Relaxed structures from a DFT study of Co on Ru's site at the coherent twin boundary on (10-12) in Ru (P63/mmc)

They can include metastable forms and reference structures, such as a clean host or a free molecule. Learned potentials proposed many of the starting structures, and made any amorphous part.

A guest at one site (CoRu263, net moment 1.7 μB), relaxed in r2SCAN:
264
Lattice="8.1128 -6.3332 0 8.1128 6.3332 0 0 0 34.8499" pbc="T T T"
Ru 2.704 -0.406 0.467
Ru 5.408 -0.406 0.466
Ru 8.113 -0.407 0.464
Ru 10.818 -0.406 0.466
Ru 13.522 -0.406 0.467
Ru 8.113 5.93 0.47
Ru 5.409 -4.156 0.987
Ru 8.113 -4.156 0.986
Ru 10.817 -4.156 0.987
Ru 5.41 2.177 0.983
Ru 8.113 2.18 0.986
Ru 10.816 2.177 0.983
Ru 4.059 -2.148 2.023
Ru 6.762 -2.149 2.023
Ru 9.464 -2.149 2.023
Ru 12.167 -2.148 2.023
Ru 6.761 4.187 2.022
Ru 9.465 4.187 2.022
Ru 1.353 0.447 2.57
Ru 4.057 0.448 2.565
Ru 6.76 0.443 2.562
Ru 9.466 0.443 2.562
Ru 12.169 0.448 2.565
Ru 14.873 0.447 2.57
Ru 5.409 -3.87 3.624
Ru 8.113 -3.869 3.623
Ru 10.817 -3.87 3.624
Ru 5.409 2.466 3.62
Ru 8.113 2.461 3.62
Ru 10.817 2.466 3.62
Ru 2.705 -1.279 4.115
Ru 5.414 -1.286 4.123
Ru 8.113 -1.278 4.116
Ru 10.811 -1.286 4.123
Ru 13.521 -1.279 4.115
Ru 8.113 5.05 4.118
Ru 1.337 0.7 5.21
Ru 4.057 0.711 5.193
Ru 6.759 0.709 5.195
Ru 9.466 0.709 5.195
Ru 12.169 0.711 5.193
Ru 14.888 0.7 5.21
Ru 6.772 -3.052 5.734
Ru 9.453 -3.052 5.734
Ru 4.054 -3.04 5.72
Ru 12.172 -3.04 5.72
Ru 6.757 3.287 5.717
Ru 9.469 3.287 5.717
Ru 5.411 -1.053 6.695
Ru 8.113 -1.051 6.694
Ru 10.814 -1.053 6.695
Ru 2.703 -1.041 6.692
Ru 13.523 -1.041 6.692
Ru 8.113 5.268 6.682
Co 8.113 -4.623 7.315
Ru 2.709 1.701 7.332
Ru 5.398 1.696 7.335
Ru 8.113 1.695 7.337
Ru 10.828 1.696 7.335
Ru 13.517 1.701 7.332
Ru 4.057 -2.744 8.638
Ru 6.774 -2.739 8.647
Ru 9.452 -2.739 8.647
Ru 12.169 -2.744 8.638
Ru 4.063 -0.157 8.633
Ru 6.758 -0.154 8.638
Ru 9.468 -0.154 8.638
Ru 12.163 -0.157 8.633
Ru 1.331 -0.121 8.612
Ru 14.895 -0.121 8.612
Ru 6.76 3.599 8.644
Ru 9.465 3.599 8.644
Ru 2.7 1.704 9.946
Ru 8.113 1.697 9.949
Ru 13.525 1.704 9.946
Ru 8.113 -4.651 9.953
Ru 5.409 1.696 9.95
Ru 10.817 1.696 9.95
Ru 2.692 -1.023 10.569
Ru 5.409 -1.033 10.584
Ru 8.113 -1.027 10.589
Ru 10.817 -1.033 10.584
Ru 13.533 -1.023 10.569
Ru 8.113 5.318 10.572
Ru 6.762 3.311 11.549
Ru 9.464 3.311 11.549
Ru 4.053 -3.023 11.553
Ru 6.761 -3.024 11.556
Ru 9.464 -3.024 11.556
Ru 12.173 -3.023 11.553
Ru 1.351 0.727 12.087
Ru 4.055 0.728 12.082
Ru 6.761 0.728 12.088
Ru 9.465 0.728 12.088
Ru 12.171 0.728 12.082
Ru 14.874 0.727 12.087
Ru 2.704 -1.262 13.156
Ru 5.408 -1.264 13.162
Ru 8.113 -1.262 13.167
Ru 10.818 -1.264 13.162
Ru 13.522 -1.262 13.156
Ru 8.113 5.067 13.161
Ru 5.408 -3.853 13.659
Ru 8.113 -3.851 13.66
Ru 10.818 -3.853 13.659
Ru 5.41 2.479 13.657
Ru 8.113 2.483 13.655
Ru 10.816 2.479 13.657
Ru 1.353 0.461 14.716
Ru 4.056 0.461 14.716
Ru 6.76 0.461 14.718
Ru 9.465 0.461 14.718
Ru 12.17 0.461 14.716
Ru 14.873 0.461 14.716
Ru 4.056 -2.131 15.256
Ru 6.76 -2.133 15.258
Ru 9.466 -2.133 15.258
Ru 12.17 -2.131 15.256
Ru 6.761 4.201 15.256
Ru 9.464 4.201 15.256
Ru 5.409 -4.14 16.295
Ru 8.113 -4.141 16.295
Ru 10.817 -4.14 16.295
Ru 5.409 2.193 16.293
Ru 8.113 2.192 16.296
Ru 10.817 2.193 16.293
Ru 2.704 -0.392 16.813
Ru 5.408 -0.392 16.814
Ru 8.113 -0.39 16.814
Ru 10.818 -0.392 16.814
Ru 13.521 -0.392 16.813
Ru 8.113 5.941 16.814
Ru 4.056 -2.412 17.882
Ru 6.761 -2.412 17.882
Ru 9.465 -2.412 17.882
Ru 12.169 -2.412 17.882
Ru 6.761 3.921 17.881
Ru 9.465 3.921 17.881
Ru 6.761 -4.997 18.401
Ru 9.465 -4.997 18.401
Ru 4.057 1.337 18.401
Ru 6.761 1.336 18.401
Ru 9.465 1.336 18.401
Ru 12.169 1.337 18.401
Ru 2.704 -0.672 19.439
Ru 5.409 -0.672 19.438
Ru 8.113 -0.672 19.44
Ru 10.817 -0.672 19.438
Ru 13.521 -0.672 19.439
Ru 8.113 5.661 19.438
Ru 5.409 -3.265 19.98
Ru 8.113 -3.265 19.98
Ru 10.817 -3.265 19.98
Ru 5.408 3.068 19.979
Ru 8.113 3.068 19.98
Ru 10.817 3.068 19.979
Ru 1.352 1.049 21.038
Ru 4.056 1.049 21.038
Ru 6.761 1.049 21.038
Ru 9.465 1.049 21.038
Ru 12.169 1.049 21.038
Ru 14.873 1.049 21.038
Ru 4.056 -1.54 21.533
Ru 6.761 -1.541 21.533
Ru 9.465 -1.541 21.533
Ru 12.169 -1.54 21.533
Ru 6.761 4.793 21.533
Ru 9.465 4.793 21.533
Ru 5.408 -3.53 22.612
Ru 8.113 -3.53 22.612
Ru 10.817 -3.53 22.612
Ru 5.409 2.803 22.612
Ru 8.113 2.803 22.612
Ru 10.817 2.803 22.612
Ru 8.113 -6.112 23.142
Ru 2.704 0.221 23.143
Ru 5.409 0.221 23.142
Ru 8.113 0.221 23.143
Ru 10.817 0.221 23.142
Ru 13.521 0.221 23.143
Ru 4.056 -1.777 24.113
Ru 6.761 -1.777 24.113
Ru 9.465 -1.777 24.113
Ru 12.169 -1.777 24.113
Ru 6.761 4.556 24.113
Ru 9.465 4.556 24.113
Ru 6.761 -4.508 24.756
Ru 9.465 -4.508 24.756
Ru 4.056 1.825 24.756
Ru 6.761 1.825 24.755
Ru 9.465 1.825 24.755
Ru 12.169 1.825 24.756
Ru 5.408 -2.656 26.064
Ru 8.113 -2.656 26.064
Ru 10.817 -2.656 26.064
Ru 2.704 -0.067 26.065
Ru 5.409 -0.066 26.066
Ru 8.113 -0.066 26.065
Ru 10.817 -0.066 26.066
Ru 13.521 -0.067 26.065
Ru 5.409 3.677 26.064
Ru 8.113 3.677 26.064
Ru 10.817 3.677 26.064
Ru 8.113 6.266 26.066
Ru 6.761 -4.509 27.376
Ru 9.465 -4.509 27.376
Ru 4.056 1.823 27.376
Ru 6.761 1.824 27.375
Ru 9.465 1.824 27.375
Ru 12.169 1.823 27.376
Ru 4.056 -1.783 28.017
Ru 6.761 -1.784 28.017
Ru 9.465 -1.784 28.017
Ru 12.169 -1.783 28.017
Ru 6.761 4.55 28.017
Ru 9.465 4.55 28.017
Ru 8.113 -6.118 28.986
Ru 2.704 0.215 28.986
Ru 5.409 0.214 28.985
Ru 8.113 0.215 28.986
Ru 10.817 0.214 28.985
Ru 13.521 0.215 28.986
Ru 5.409 -3.538 29.518
Ru 8.113 -3.538 29.518
Ru 10.817 -3.538 29.518
Ru 5.409 2.796 29.518
Ru 8.113 2.795 29.518
Ru 10.817 2.796 29.518
Ru 4.056 -1.549 30.598
Ru 6.761 -1.549 30.598
Ru 9.465 -1.549 30.598
Ru 12.169 -1.549 30.598
Ru 6.761 4.784 30.598
Ru 9.465 4.784 30.598
Ru 1.352 1.039 31.092
Ru 4.056 1.04 31.092
Ru 6.761 1.039 31.091
Ru 9.465 1.039 31.091
Ru 12.17 1.04 31.092
Ru 14.873 1.039 31.092
Ru 5.408 3.058 32.15
Ru 10.817 3.058 32.15
Ru 5.409 -3.275 32.151
Ru 8.113 -3.275 32.15
Ru 10.817 -3.275 32.151
Ru 8.113 3.058 32.15
Ru 2.704 -0.682 32.692
Ru 5.409 -0.683 32.691
Ru 8.113 -0.681 32.692
Ru 10.817 -0.683 32.691
Ru 13.522 -0.682 32.692
Ru 8.113 5.651 32.692
Ru 6.761 -5.008 33.729
Ru 9.465 -5.008 33.729
Ru 4.056 1.325 33.729
Ru 6.761 1.324 33.727
Ru 9.465 1.324 33.727
Ru 12.169 1.325 33.729
Ru 4.057 -2.424 34.249
Ru 6.76 -2.425 34.249
Ru 9.465 -2.425 34.249
Ru 12.169 -2.424 34.249
Ru 6.761 3.908 34.248
Ru 9.465 3.908 34.248

A guest at one site (CoRu263, net moment 1.5 μB), relaxed in r2SCAN:
264
Lattice="8.1128 -6.3332 0 8.1128 6.3332 0 0 0 34.8499" pbc="T T T"
Ru 2.715 -0.396 0.46
Ru 5.42 -0.396 0.461
Co 8.113 -0.398 0.462
Ru 10.805 -0.396 0.461
Ru 13.51 -0.396 0.46
Ru 8.113 5.936 0.46
Ru 5.408 -4.143 0.98
Ru 8.113 -4.145 0.98
Ru 10.818 -4.143 0.98
Ru 5.41 2.185 0.977
Ru 8.113 2.171 0.987
Ru 10.816 2.185 0.977
Ru 4.056 -2.139 2.016
Ru 6.769 -2.131 2.009
Ru 9.457 -2.131 2.009
Ru 12.17 -2.139 2.016
Ru 6.763 4.193 2.014
Ru 9.463 4.193 2.014
Ru 6.778 0.459 2.548
Ru 9.448 0.459 2.548
Ru 1.355 0.454 2.554
Ru 4.054 0.456 2.556
Ru 12.172 0.456 2.556
Ru 14.871 0.454 2.554
Ru 5.415 -3.852 3.606
Ru 8.113 -3.861 3.614
Ru 10.81 -3.852 3.606
Ru 5.409 2.472 3.611
Ru 8.113 2.471 3.609
Ru 10.816 2.472 3.611
Ru 2.703 -1.274 4.104
Ru 5.409 -1.269 4.103
Ru 8.113 -1.272 4.104
Ru 10.817 -1.269 4.103
Ru 13.523 -1.274 4.104
Ru 8.113 5.064 4.106
Ru 1.353 0.72 5.187
Ru 4.056 0.717 5.185
Ru 6.759 0.72 5.182
Ru 9.467 0.72 5.182
Ru 12.169 0.717 5.185
Ru 14.873 0.72 5.187
Ru 4.058 -3.032 5.713
Ru 6.76 -3.031 5.719
Ru 9.465 -3.031 5.719
Ru 12.168 -3.032 5.713
Ru 6.76 3.3 5.716
Ru 9.465 3.3 5.716
Ru 2.703 -1.034 6.686
Ru 5.408 -1.034 6.683
Ru 8.113 -1.033 6.684
Ru 10.818 -1.034 6.683
Ru 13.522 -1.034 6.686
Ru 8.113 5.296 6.684
Ru 8.113 -4.637 7.329
Ru 2.704 1.693 7.326
Ru 5.408 1.695 7.326
Ru 8.113 1.69 7.322
Ru 10.818 1.695 7.326
Ru 13.521 1.693 7.326
Ru 4.057 -2.749 8.639
Ru 6.76 -2.749 8.636
Ru 9.466 -2.749 8.636
Ru 12.169 -2.749 8.639
Ru 1.352 -0.159 8.638
Ru 4.056 -0.16 8.637
Ru 6.76 -0.16 8.636
Ru 9.466 -0.16 8.636
Ru 12.169 -0.16 8.637
Ru 14.873 -0.159 8.638
Ru 6.761 3.586 8.638
Ru 9.465 3.586 8.638
Ru 8.113 -4.639 9.945
Ru 2.704 1.693 9.946
Ru 5.408 1.693 9.946
Ru 8.113 1.693 9.945
Ru 10.817 1.693 9.946
Ru 13.521 1.693 9.946
Ru 2.704 -1.036 10.588
Ru 5.409 -1.036 10.588
Ru 8.113 -1.036 10.587
Ru 10.817 -1.036 10.588
Ru 13.522 -1.036 10.588
Ru 8.113 5.297 10.588
Ru 4.056 -3.034 11.557
Ru 6.76 -3.034 11.558
Ru 9.465 -3.034 11.558
Ru 12.169 -3.034 11.557
Ru 6.761 3.299 11.557
Ru 9.465 3.299 11.557
Ru 1.352 0.718 12.089
Ru 4.057 0.718 12.089
Ru 6.761 0.718 12.089
Ru 9.465 0.718 12.089
Ru 12.169 0.718 12.089
Ru 14.874 0.718 12.089
Ru 2.704 -1.272 13.168
Ru 5.409 -1.272 13.168
Ru 8.113 -1.272 13.168
Ru 10.817 -1.272 13.168
Ru 13.521 -1.272 13.168
Ru 8.113 5.062 13.167
Ru 5.408 -3.861 13.663
Ru 8.113 -3.861 13.662
Ru 10.817 -3.861 13.663
Ru 5.409 2.472 13.662
Ru 8.113 2.472 13.663
Ru 10.817 2.472 13.662
Ru 1.352 0.453 14.72
Ru 4.056 0.454 14.72
Ru 6.761 0.454 14.72
Ru 9.465 0.454 14.72
Ru 12.169 0.454 14.72
Ru 14.874 0.453 14.72
Ru 4.056 -2.139 15.261
Ru 6.761 -2.139 15.262
Ru 9.465 -2.139 15.262
Ru 12.169 -2.139 15.261
Ru 6.761 4.194 15.261
Ru 9.465 4.194 15.261
Ru 5.409 -4.147 16.299
Ru 8.113 -4.147 16.299
Ru 10.817 -4.147 16.299
Ru 5.409 2.186 16.299
Ru 8.113 2.186 16.299
Ru 10.817 2.186 16.299
Ru 2.704 -0.398 16.818
Ru 5.409 -0.398 16.818
Ru 8.113 -0.398 16.818
Ru 10.817 -0.398 16.818
Ru 13.521 -0.398 16.818
Ru 8.113 5.935 16.818
Ru 4.056 -2.418 17.885
Ru 6.761 -2.418 17.885
Ru 9.465 -2.418 17.885
Ru 12.169 -2.418 17.885
Ru 6.761 3.915 17.885
Ru 9.465 3.915 17.885
Ru 6.761 -5.002 18.405
Ru 9.465 -5.002 18.405
Ru 4.056 1.331 18.405
Ru 6.761 1.331 18.405
Ru 9.465 1.331 18.405
Ru 12.169 1.331 18.405
Ru 2.704 -0.677 19.442
Ru 5.409 -0.677 19.442
Ru 8.113 -0.677 19.442
Ru 10.817 -0.677 19.442
Ru 13.521 -0.677 19.442
Ru 8.113 5.656 19.442
Ru 5.409 -3.27 19.983
Ru 8.113 -3.27 19.984
Ru 10.817 -3.27 19.983
Ru 5.409 3.063 19.983
Ru 8.113 3.063 19.983
Ru 10.817 3.063 19.983
Ru 1.352 1.044 21.041
Ru 4.056 1.044 21.041
Ru 6.761 1.044 21.041
Ru 9.465 1.044 21.041
Ru 12.169 1.044 21.041
Ru 14.874 1.044 21.041
Ru 4.056 -1.544 21.536
Ru 6.761 -1.544 21.536
Ru 9.465 -1.544 21.536
Ru 12.169 -1.544 21.536
Ru 6.761 4.789 21.536
Ru 9.465 4.789 21.536
Ru 5.409 -3.534 22.615
Ru 8.113 -3.534 22.614
Ru 10.817 -3.534 22.615
Ru 5.408 2.799 22.615
Ru 8.113 2.8 22.615
Ru 10.817 2.799 22.615
Ru 8.113 -6.116 23.148
Ru 2.704 0.218 23.146
Ru 5.409 0.218 23.147
Ru 8.113 0.218 23.147
Ru 10.817 0.218 23.147
Ru 13.521 0.218 23.146
Ru 4.057 -1.781 24.116
Ru 6.761 -1.78 24.116
Ru 9.465 -1.78 24.116
Ru 12.169 -1.781 24.116
Ru 6.761 4.553 24.115
Ru 9.465 4.553 24.115
Ru 6.76 -4.509 24.757
Ru 9.465 -4.509 24.757
Ru 4.056 1.824 24.757
Ru 6.76 1.824 24.757
Ru 9.465 1.824 24.757
Ru 12.169 1.824 24.757
Ru 5.409 -2.656 26.068
Ru 8.113 -2.656 26.068
Ru 10.817 -2.656 26.068
Ru 2.704 -0.066 26.069
Ru 5.409 -0.066 26.067
Ru 8.113 -0.066 26.067
Ru 10.817 -0.066 26.067
Ru 13.521 -0.066 26.069
Ru 5.408 3.677 26.067
Ru 8.113 3.678 26.067
Ru 10.817 3.677 26.067
Ru 8.113 6.266 26.063
Ru 6.761 -4.511 27.376
Ru 9.465 -4.511 27.376
Ru 4.056 1.825 27.378
Ru 6.761 1.824 27.377
Ru 9.465 1.824 27.377
Ru 12.17 1.825 27.378
Ru 4.056 -1.781 28.02
Ru 6.761 -1.78 28.02
Ru 9.465 -1.78 28.02
Ru 12.169 -1.781 28.02
Ru 6.76 4.552 28.018
Ru 9.466 4.552 28.018
Ru 8.113 -6.114 28.991
Ru 2.703 0.216 28.985
Ru 5.408 0.218 28.989
Ru 8.113 0.219 28.989
Ru 10.817 0.218 28.989
Ru 13.522 0.216 28.985
Ru 5.409 -3.531 29.524
Ru 8.113 -3.534 29.518
Ru 10.817 -3.531 29.524
Ru 5.409 2.798 29.522
Ru 8.113 2.8 29.518
Ru 10.817 2.798 29.522
Ru 4.057 -1.543 30.599
Ru 6.763 -1.543 30.601
Ru 9.462 -1.543 30.601
Ru 12.168 -1.543 30.599
Ru 6.762 4.788 30.597
Ru 9.464 4.788 30.597
Ru 1.353 1.045 31.092
Ru 4.055 1.045 31.091
Ru 6.763 1.046 31.092
Ru 9.463 1.046 31.092
Ru 12.171 1.045 31.091
Ru 14.872 1.045 31.092
Ru 8.113 3.064 32.149
Ru 5.409 -3.269 32.152
Ru 8.113 -3.267 32.152
Ru 10.817 -3.269 32.152
Ru 5.413 3.056 32.156
Ru 10.812 3.056 32.156
Ru 2.704 -0.679 32.69
Ru 5.409 -0.675 32.691
Ru 8.113 -0.687 32.706
Ru 10.817 -0.675 32.691
Ru 13.522 -0.679 32.69
Ru 8.113 5.661 32.691
Ru 6.76 -4.998 33.727
Ru 9.465 -4.998 33.727
Ru 4.056 1.333 33.727
Ru 6.766 1.324 33.733
Ru 9.46 1.324 33.733
Ru 12.17 1.333 33.727
Ru 4.058 -2.417 34.247
Ru 6.776 -2.406 34.242
Ru 9.45 -2.406 34.242
Ru 12.168 -2.417 34.247
Ru 6.76 3.917 34.244
Ru 9.465 3.917 34.244
